Relaxed structures from a DFT study of the gas-phase oxidative addition Pt(CH3)2(cod) + SiH2Cl2 → PtH(SiHCl2)(CH3)2(cod); cod: 1,5-cyclooctadiene

They can include metastable forms and fragments. Learned potentials proposed many of the starting structures.

A free molecule (10 C, 2 Cl, 20 H, 1 Pt and 1 Si atoms, singlet), relaxed in ωB97X-D3(BJ):
34
pbc="F F F"
Pt -0.836 0.007 -0.25
C -2.12 1.282 -1.277
H -2.137 1.039 -2.348
H -3.151 1.269 -0.898
H -1.737 2.307 -1.151
C -0.267 -0.75 -2.2
H -1.119 -1.221 -2.717
H 0.542 -1.496 -2.187
H 0.049 0.092 -2.836
C 0.85 -1.372 0.461
H 0.59 -2.323 -0.008
C 0.102 -1.008 1.568
H -0.67 -1.709 1.901
C 0.486 0.049 2.582
H 1.181 -0.399 3.316
H -0.423 0.318 3.138
C 1.113 1.327 1.991
H 0.963 2.15 2.706
H 2.202 1.21 1.895
C 0.554 1.76 0.646
H -0.157 2.59 0.653
C 1.08 1.384 -0.564
H 0.773 1.954 -1.447
C 2.247 0.442 -0.76
H 3.191 0.996 -0.608
H 2.244 0.129 -1.813
C 2.229 -0.812 0.136
H 2.759 -0.617 1.081
H 2.807 -1.602 -0.365
Cl -1.87 -3.412 -0.41
Si -2.55 -1.455 -0.496
H -3.304 -1.351 -1.759
Cl -3.985 -1.345 0.988
H -1.633 0.566 1.03
